Relaxed surfaces of HfW2O8 (C2/m)

Miller indices refer to the conventional cell with roughly a = 9.6 Å, b = 6.0 Å, c = 6.0 Å, beta = 97.8°. A slab's termination, or an adsorbate's site, needn't be the most stable one. Unless it was free, the lattice is the bulk crystal's, which may come from another functional.

A (001) slab (2 Hf, 16 O and 4 W atoms), relaxed in r2SCAN:
22
Lattice="5.6687 0 0 2.4867 5.0941 0 0 0 28.1202" pbc="T T F"
O 4.47 2.792 7.682
W 4.771 2.98 9.342
O 6.284 3.925 9.569
O 4.994 1.357 10.1
O 3.41 3.892 10.1
Hf 7.455 4.657 11.095
O 3.289 0.23 12.109
O 1.649 2.854 12.109
O 0.57 0.356 12.534
W 2.057 1.285 12.898
O 3.953 2.469 13.455
O 2.077 1.298 14.665
W 3.973 2.482 15.223
O 5.46 3.411 15.586
O 4.381 0.912 16.011
O 2.741 3.537 16.011
Hf 6.73 4.204 17.026
O 6.705 2.41 18.02
O 5.107 4.968 18.02
O 7.901 4.935 18.551
W 1.259 0.786 18.779
O 1.56 0.974 20.438

A (11-1) slab (3 Hf, 24 O and 6 W atoms), relaxed in r2SCAN:
33
Lattice="5.6687 0 0 1.7783 7.5769 0 0 0 27.0046" pbc="T T F"
O 2.41 1.629 7.355
O 5.729 0.923 8.635
W 2.044 2.176 8.922
O 6.374 3.461 8.969
O 3.393 5.956 9.155
O 6.289 6.164 9.323
O 3.502 3.185 9.385
Hf 4.9 4.642 9.568
W 2.101 7.131 9.687
O 2.061 0.832 10.131
O 5.038 4.698 11.532
O 1.787 7.347 11.479
O 2.78 3.882 12.653
O 1.274 1.638 13.293
W 4.675 5.087 13.275
O 4.017 1.253 13.374
Hf 0 0 13.502
O 3.43 6.324 13.63
W 2.772 2.49 13.729
O 6.173 5.939 13.712
O 4.667 3.695 14.351
O 5.66 0.23 15.526
O 2.409 2.879 15.472
O 5.385 6.745 16.874
W 5.345 0.446 17.318
Hf 2.547 2.935 17.436
O 3.945 4.392 17.62
O 1.158 1.413 17.681
O 4.054 1.62 17.85
O 1.073 4.115 18.036
W 5.403 5.401 18.083
O 1.718 6.654 18.37
O 5.037 5.948 19.649

A (100) slab (3 Hf, 24 O and 6 W atoms), relaxed in r2SCAN:
33
Lattice="6.0062 0 0 0 6.0391 0 0 0 30.6486" pbc="T T F"
O 0 0.991 7.456
W 0 0.966 9.149
O 1.539 0.1 9.648
O 4.467 0.1 9.648
O 0 2.68 9.658
Hf 3.003 5.286 10.755
O 1.608 3.915 11.347
O 4.398 3.915 11.347
W 0 3.167 11.805
O 0 1.439 11.952
O 3.003 0.475 12.29
O 0 3.652 13.558
W 3.003 0.678 14.093
O 3.003 2.429 14.295
O 1.468 5.902 14.505
O 4.538 5.902 14.505
Hf 0 4.709 15.324
O 1.468 3.516 16.144
O 4.538 3.516 16.144
O 3.003 0.95 16.354
W 3.003 2.701 16.555
O 0 5.766 17.09
O 3.003 2.904 18.359
O 0 1.94 18.697
W 0 0.212 18.844
O 1.608 5.503 19.301
O 4.398 5.503 19.301
Hf 3.003 4.132 19.894
O 0 0.699 20.99
O 1.539 3.279 21.001
O 4.467 3.279 21.001
W 0 2.413 21.499
O 0 2.388 23.192

A (11-2) slab (4 Hf, 32 O and 8 W atoms), relaxed in r2SCAN:
44
Lattice="5.6687 0 0 -1.4036 11.4346 0 0 0 27.2684" pbc="T T F"
O 2.741 3.468 7.55
O 1.583 8.014 8.556
O 1.033 1.5 8.699
O 3.971 1.303 8.94
W 2.565 2.438 8.887
O -0.062 10.296 9.553
Hf 5.496 0.131 9.688
W 1.25 9.018 9.884
O 2.706 10.136 9.931
O -0.651 7.787 10.15
O 2.513 3.417 10.406
O 0.074 0.913 11.462
O 1.411 8.143 11.469
O 0.918 5.551 11.608
O 3.895 5.791 11.642
W -0.326 6.887 11.628
Hf 2.496 4.442 12.21
O 3.486 0.497 12.807
O 4.065 3.163 12.804
W 5.369 1.955 12.931
O 1.162 2.955 12.968
O -0.644 7.766 13.175
O 2.436 5.259 14.093
O 0.629 10.07 14.3
W 2.091 11.07 14.337
O 5.378 1.093 14.462
O 3.395 9.862 14.464
Hf -0.704 8.583 15.058
W 2.117 6.138 15.64
O 3.565 7.234 15.626
O 0.873 7.474 15.661
O 3.121 0.678 15.806
O 0.381 4.882 15.799
O -0.722 9.608 16.862
O 2.443 5.238 17.119
O 4.754 2.889 17.337
W 0.541 4.007 17.385
Hf 3.368 1.459 17.58
O 1.854 2.729 17.716
O 4.893 0.287 18.329
W -0.773 10.587 18.381
O 2.162 0.09 18.569
O 0.208 5.011 18.713
O -0.95 9.557 19.718

A (201) slab (4 Hf, 32 O and 8 W atoms), relaxed in r2SCAN:
44
Lattice="6.0062 0 0 3.0031 8.223 0 0 0 28.3326" pbc="T T F"
O 6.006 0.14 7.518
O 3.003 1.496 7.51
O 1.481 3.61 8.661
O 4.526 3.61 8.661
O 4.562 6.354 8.732
O 7.45 6.354 8.732
W 3.003 2.617 8.782
W 3.003 7.32 8.856
Hf 6.006 4.989 9.095
O 6.006 0.179 10.273
O 3.003 1.692 10.32
O 6.006 4.833 11.037
O 3.003 5.957 11.213
W 3.003 7.362 12.241
O 1.578 0.033 12.362
O 4.428 0.033 12.362
Hf 3.003 1.465 12.391
O 1.515 2.965 12.387
O 4.491 2.965 12.387
W 6.006 3.878 12.607
O 6.006 5.248 13.757
O 3.003 6.624 13.894
O 3.003 1.548 14.439
O 6.006 2.924 14.576
W 6.006 4.294 15.725
O 4.491 5.206 15.946
O 7.521 5.206 15.946
Hf 3.003 6.707 15.942
O 4.428 8.139 15.97
O 7.584 8.139 15.97
W 3.003 0.81 16.092
O 3.003 2.214 17.119
O 6.006 3.339 17.295
O 3.003 6.48 18.012
O 6.006 7.993 18.059
Hf 6.006 3.183 19.238
W 3.003 0.852 19.477
O 1.444 1.818 19.601
O 4.562 1.818 19.601
W 3.003 5.555 19.551
O 4.526 4.562 19.671
O 7.487 4.562 19.671
O 3.003 6.676 20.823
O 6.006 8.032 20.815

A (110) slab (3 Hf, 24 O and 6 W atoms), relaxed in r2SCAN:
33
Lattice="5.6687 0 0 -0.7085 5.9974 0 0 0 31.9253" pbc="T T F"
O 2.087 3.346 7.911
W 2.371 3.875 9.504
O 3.809 5.002 9.554
O 0.914 4.766 10.147
O 2.768 2.474 10.51
Hf 4.973 5.538 11.115
O 1.011 1.139 11.783
O 4.01 0.524 11.856
W 2.633 1.459 12.538
O 5.104 4.292 12.572
O 2.872 3.125 13.079
O 2.428 0.609 14.095
W 4.635 3.714 14.283
O 4.875 2.023 14.462
O 0.417 4.366 15.107
O 3.319 4.439 15.293
Hf 1.778 5.622 15.963
O 0.946 0.807 16.632
O 3.848 0.879 16.818
O 5.059 3.222 17.463
W 5.299 1.532 17.642
O 1.837 4.637 17.831
O 1.393 2.121 18.846
O 4.83 0.954 19.354
W 1.632 3.786 19.387
O 3.254 4.107 20.142
O 0.255 4.721 20.069
Hf 4.252 5.705 20.81
O 1.497 2.772 21.416
O 3.351 0.48 21.778
O 0.456 0.244 22.372
W 1.894 1.371 22.421
O 2.178 1.9 24.014

A (110) slab (4 Hf, 32 O and 8 W atoms), relaxed in r2SCAN:
44
Lattice="5.6687 0 0 -0.7085 5.9974 0 0 0 37.0055" pbc="T T F"
O 2.106 3.332 7.921
W 2.383 3.87 9.513
O 3.809 5.01 9.561
O 0.915 4.746 10.152
O 2.797 2.478 10.524
Hf 4.979 5.527 11.125
O 1.021 1.135 11.763
O 4.017 0.511 11.876
W 2.636 1.453 12.541
O 5.121 4.277 12.581
O 2.873 3.114 13.098
O 2.396 0.591 14.087
W 4.656 3.687 14.289
O 4.86 1.991 14.467
O 0.444 4.299 15.128
O 3.37 4.451 15.31
Hf 1.793 5.602 15.959
O 0.906 0.691 16.677
O 3.802 0.924 16.869
O 1.766 4.522 17.703
W 5.292 1.283 17.794
O 5.225 3.034 17.97
O 1.527 1.836 19.035
W 1.46 3.587 19.211
O 4.985 0.348 19.303
O 2.95 3.946 20.137
O 0.177 4.178 20.328
Hf 4.25 5.265 21.047
O 3.382 0.419 21.695
O 0.639 0.571 21.877
O 1.892 2.879 22.538
W 2.096 1.183 22.716
O 4.356 4.279 22.919
O 3.878 1.755 23.908
O 1.63 0.592 24.424
W 4.116 3.417 24.465
O 2.735 4.358 25.13
O 0.062 3.735 25.242
Hf 1.064 5.341 25.881
O 3.954 2.392 26.481
O 0.168 0.124 26.853
O 2.234 5.857 27.445
W 4.369 1 27.493
O 4.646 1.537 29.084

A (310) slab (7 Hf, 56 O and 14 W atoms), relaxed in r2SCAN:
77
Lattice="6.0391 0 0 0.665 10.1902 0 0 0 34.5555" pbc="T T F"
O 4.756 7.368 7.315
O 2.019 4.623 7.35
O 1.361 1.94 8.15
O 6.433 9.243 8.546
W 1.949 3.594 8.697
W 4.957 8.195 8.774
O 3.474 9.263 8.958
Hf 1.197 0.304 9.342
O 3.614 3.389 9.298
O 0.874 4.374 9.964
O 5.499 1.455 10.1
O 5.126 6.909 10.061
O 2.544 1.428 10.621
O 1.42 9.437 10.974
W 4.179 2.134 11.054
Hf 5.896 5.419 11.395
O 1.442 6.73 11.498
O 4.549 3.844 11.593
W 1.876 8.297 12.272
O 3.625 8.549 12.289
O 4.447 1.301 12.635
O 0.925 4.439 12.931
O 5.113 6.492 13.044
O 0.883 9.199 13.483
O 2.36 7.149 13.999
W 4.11 7.45 14.198
O 0.6 2.013 14.331
Hf 5.253 0.49 14.433
W 1.18 3.712 14.543
O 4.521 9.139 14.653
O 2.89 3.767 14.851
O 4.121 1.568 15.704
O 6.332 4.713 15.744
O 4.333 6.638 15.764
O 0.929 9.902 16.082
O 1.637 2.542 16.923
W 3.367 2.537 17.029
O 0.681 7.296 17.175
Hf 5.374 5.74 17.278
O 4.028 4.185 17.38
W 1.342 8.944 17.526
O 3.072 8.938 17.633
O 3.78 1.579 18.474
O 0.376 4.842 18.792
O 4.416 6.768 18.812
O 6.628 9.913 18.852
O 1.819 7.713 19.704
O 0.188 2.341 19.903
W 3.529 7.768 20.012
Hf 4.831 0.8 20.123
O 4.11 9.468 20.225
W 0.6 4.031 20.358
O 2.349 4.332 20.557
O 3.826 2.282 21.072
O 5.635 4.988 21.512
O 3.784 7.042 21.624
O 6.301 10.179 21.92
O 1.084 2.932 22.266
W 2.833 3.183 22.284
O 6.2 7.636 22.962
O 3.267 4.75 23.058
Hf 4.852 6.061 23.161
W 6.569 9.347 23.501
O 3.289 2.043 23.582
O 2.165 10.053 23.934
O 5.622 4.572 24.494
O 5.249 10.025 24.455
O 3.835 7.107 24.592
Hf 2.847 0.986 25.214
O 1.095 8.091 25.258
O 1.235 2.218 25.598
W 5.791 3.285 25.781
W 2.76 7.887 25.858
O 4.316 2.238 26.01
O 3.348 9.54 26.405
O 5.992 4.112 27.24
O 2.69 6.858 27.205

A (021) slab (5 Hf, 40 O and 10 W atoms), relaxed in r2SCAN:
55
Lattice="7.7828 0 0 -4.908 8.2687 0 0 0 29.4205" pbc="T T F"
O 3.97 2.307 7.415
O 6.382 0.946 8.38
O -1.58 5.504 8.594
W 4.65 1.504 8.754
O -1.127 8.262 9.039
O -3.473 7.592 9.461
Hf 2.449 7.981 9.609
O 1.659 6.24 9.854
W -2.007 6.474 9.917
O 4.542 2.533 10.237
O -0.243 4.017 10.933
O -2.903 5.323 11.019
O -0.57 6.699 11.001
O 7.14 0.781 11.212
W 0.91 5.241 11.279
O 2.378 4.183 11.428
Hf 4.225 3.633 11.975
O 5.962 2.742 12.795
W -0.596 1.47 12.927
O 3.33 1.907 12.851
O 0.911 5.877 12.975
O -3.771 8.173 12.954
O 0.785 2.325 13.598
W 2.453 0.696 13.837
O 3.939 4.501 13.843
O -1.221 7.669 13.975
O 6.455 0.331 14.083
Hf 0.557 6.893 14.71
O -0.433 5.186 15.337
O 2.335 6.117 15.445
O 2.083 1.016 15.577
W 3.569 4.821 15.584
O 5.237 3.192 15.823
O 0.204 7.909 16.446
W -1.164 4.048 16.493
O -2.897 5.613 16.466
O 0.06 2.776 16.626
O 2.693 3.611 16.57
Hf 1.798 1.885 17.445
O 3.644 1.335 17.993
W 5.113 0.277 18.142
O -1.118 4.737 18.209
O 1.142 0.195 18.402
O 1.684 7.087 18.419
O 6.265 1.5 18.487
O 1.481 2.984 19.183
W 3.121 7.312 19.504
O -0.545 7.546 19.567
Hf -1.334 5.805 19.812
O -3.196 6.194 19.959
O 2.242 5.524 20.382
W 1.372 4.013 20.667
O 7.603 0.013 20.827
O -0.359 4.571 21.041
O 2.053 3.211 22.006
